Relaxed structures from a DFT study of N on S's site in free-standing monolayer WS2 (2H) under 2% biaxial tension

They can include metastable forms and reference structures, such as a clean host or a free molecule. Learned potentials proposed many of the starting structures, and made any amorphous part.

A slab (NS71W36, net moment 1 μB), relaxed in rev-vdW-DF2:
108
Lattice="19.4202 0 0 -9.7101 16.8184 0 0 0 19" pbc="T T F"
S 0 1.869 7.827
S 3.236 1.871 8.031
S 16.184 1.871 8.03
S -1.62 4.67 8.03
S 1.621 4.67 8.031
S 0 7.484 8.043
S -8.094 15.883 8.031
S -4.847 15.879 8.044
S 4.847 15.879 8.042
S 8.094 15.883 8.03
S 6.475 1.868 8.057
S 9.71 1.87 8.063
S 12.945 1.868 8.056
S 4.857 4.673 8.054
S 8.092 4.672 8.065
S 11.328 4.672 8.064
S 14.563 4.673 8.052
S -3.237 7.477 8.056
S 3.237 7.476 8.056
S 6.474 7.475 8.065
S 9.71 7.475 8.068
S 12.946 7.475 8.064
S -4.856 10.278 8.063
S -1.619 10.281 8.058
S 1.619 10.281 8.058
S 4.856 10.277 8.063
S 8.092 10.277 8.065
S 11.329 10.277 8.065
S -6.472 13.08 8.057
S -3.235 13.079 8.059
S 0 13.081 8.059
S 3.235 13.079 8.058
S 6.472 13.08 8.056
S 9.71 13.079 8.053
S -1.616 15.883 8.059
S 1.615 15.883 8.058
W 0 0.101 9.536
W -1.531 2.753 9.536
W 1.531 2.753 9.536
W 3.233 0.002 9.582
W 6.47 -0.001 9.607
W 9.71 0 9.614
W 12.95 -0.001 9.606
W 16.187 0.002 9.581
W 4.843 2.8 9.597
W 8.089 2.801 9.615
W 11.332 2.801 9.615
W 14.577 2.8 9.596
W -3.228 5.597 9.596
W 0 5.603 9.581
W 3.228 5.598 9.597
W 6.468 5.603 9.615
W 9.71 5.605 9.62
W 12.952 5.603 9.614
W -4.852 8.407 9.615
W -1.616 8.407 9.606
W 1.616 8.407 9.607
W 4.852 8.407 9.615
W 8.091 8.41 9.62
W 11.33 8.41 9.62
W -6.474 11.216 9.615
W -3.237 11.212 9.614
W 0 11.212 9.613
W 3.237 11.212 9.614
W 6.473 11.216 9.615
W 9.71 11.218 9.614
W -8.095 14.027 9.597
W -4.856 14.019 9.607
W -1.618 14.015 9.613
W 1.618 14.015 9.612
W 4.856 14.019 9.606
W 8.095 14.027 9.596
N 0 1.869 10.52
S 3.176 1.87 11.121
S 16.244 1.87 11.12
S -1.589 4.619 11.121
S 1.589 4.619 11.121
S -8.123 15.936 11.121
S 8.122 15.936 11.121
S 6.458 1.866 11.16
S 9.71 1.868 11.168
S 12.963 1.866 11.158
S 4.839 4.662 11.156
S 8.087 4.669 11.17
S 11.334 4.669 11.17
S 14.582 4.662 11.155
S -3.227 7.462 11.159
S 0 7.46 11.152
S 3.227 7.463 11.159
S 6.468 7.472 11.17
S 9.71 7.475 11.173
S 12.952 7.472 11.17
S -4.854 10.278 11.168
S -1.617 10.274 11.164
S 1.617 10.274 11.164
S 4.854 10.278 11.168
S 8.092 10.284 11.17
S 11.328 10.284 11.17
S -6.479 13.096 11.159
S -3.239 13.084 11.165
S 0 13.081 11.166
S 3.24 13.084 11.164
S 6.479 13.096 11.159
S 9.71 13.1 11.155
S -4.868 15.891 11.153
S -1.622 15.885 11.165
S 1.622 15.885 11.164
S 4.868 15.891 11.152

A slab (NS71W36, charge -1), relaxed in rev-vdW-DF2:
108
Lattice="19.4202 0 0 -9.7101 16.8184 0 0 0 19" pbc="T T F"
S 0 1.869 7.827
S 3.228 1.878 8.027
S 16.192 1.878 8.027
S -1.622 4.66 8.027
S 1.622 4.66 8.027
S 0 7.474 8.045
S -8.104 15.887 8.027
S -4.856 15.885 8.045
S 4.856 15.885 8.044
S 8.104 15.887 8.027
S 6.47 1.87 8.056
S 9.71 1.869 8.065
S 12.95 1.87 8.055
S 4.859 4.674 8.051
S 8.092 4.671 8.067
S 11.328 4.671 8.066
S 14.562 4.674 8.051
S -3.236 7.471 8.055
S 3.236 7.471 8.056
S 6.473 7.476 8.067
S 9.71 7.475 8.07
S 12.948 7.476 8.066
S -4.855 10.278 8.065
S -1.619 10.277 8.062
S 1.619 10.277 8.062
S 4.855 10.278 8.065
S 8.091 10.278 8.066
S 11.33 10.278 8.066
S -6.476 13.084 8.055
S -3.238 13.081 8.062
S 0 13.081 8.063
S 3.237 13.081 8.062
S 6.476 13.084 8.055
S 9.71 13.077 8.051
S -1.619 15.885 8.062
S 1.619 15.885 8.062
W 0 0.116 9.536
W -1.518 2.745 9.536
W 1.518 2.745 9.536
W 3.222 0.008 9.58
W 6.464 0.002 9.608
W 9.71 0 9.616
W 12.956 0.002 9.608
W 16.198 0.008 9.58
W 4.841 2.806 9.597
W 8.086 2.799 9.616
W 11.334 2.8 9.616
W 14.579 2.806 9.597
W 0 5.59 9.58
W 3.233 5.593 9.598
W 6.469 5.604 9.615
W 9.71 5.604 9.621
W 12.951 5.604 9.615
W 16.188 5.593 9.597
W -4.849 8.406 9.616
W -1.615 8.401 9.608
W 1.615 8.4 9.608
W 4.849 8.406 9.616
W 8.09 8.41 9.621
W 11.33 8.41 9.621
W -6.473 11.219 9.616
W -3.237 11.212 9.615
W 0 11.211 9.615
W 3.237 11.212 9.615
W 6.473 11.219 9.616
W 9.71 11.217 9.615
W -4.861 14.023 9.608
W -1.62 14.016 9.615
W 1.62 14.016 9.615
W 4.861 14.023 9.608
W 8.101 14.026 9.597
W 11.319 14.026 9.597
N 0 1.869 10.57
S 3.165 1.878 11.126
S 16.255 1.877 11.126
S -1.59 4.605 11.126
S 1.59 4.605 11.126
S -8.136 15.942 11.125
S 8.135 15.942 11.125
S 6.451 1.869 11.162
S 9.71 1.867 11.169
S 12.969 1.869 11.162
S 4.839 4.663 11.157
S 8.086 4.668 11.17
S 11.334 4.668 11.17
S 14.581 4.663 11.157
S 0 7.447 11.152
S -3.226 7.455 11.162
S 3.226 7.455 11.162
S 6.467 7.472 11.17
S 9.71 7.475 11.173
S 12.953 7.472 11.17
S -4.854 10.279 11.168
S -1.617 10.27 11.165
S 1.617 10.27 11.165
S 4.854 10.279 11.169
S 8.091 10.285 11.17
S 11.329 10.285 11.17
S -6.485 13.1 11.161
S -3.243 13.086 11.165
S 0 13.081 11.167
S 3.243 13.086 11.164
S 6.485 13.1 11.161
S 9.71 13.099 11.157
S -4.879 15.898 11.152
S -1.626 15.887 11.165
S 1.626 15.887 11.165
S 4.879 15.898 11.152
